Relaxed crystal structures

Mn5N3 (I4/mmm), relaxed in r2SCAN:
{"group": "I4/mmm", "cell": {"a": 2.957, "c": 19.826}, "sites": [["Mn", "2a", 0, 0, 0], ["Mn", "4e", 0, 0, 0.1983], ["Mn", "4e", 0, 0, 0.4021], ["N", "2b", 0, 0, 0.5], ["N", "4e", 0, 0, 0.3047]]}
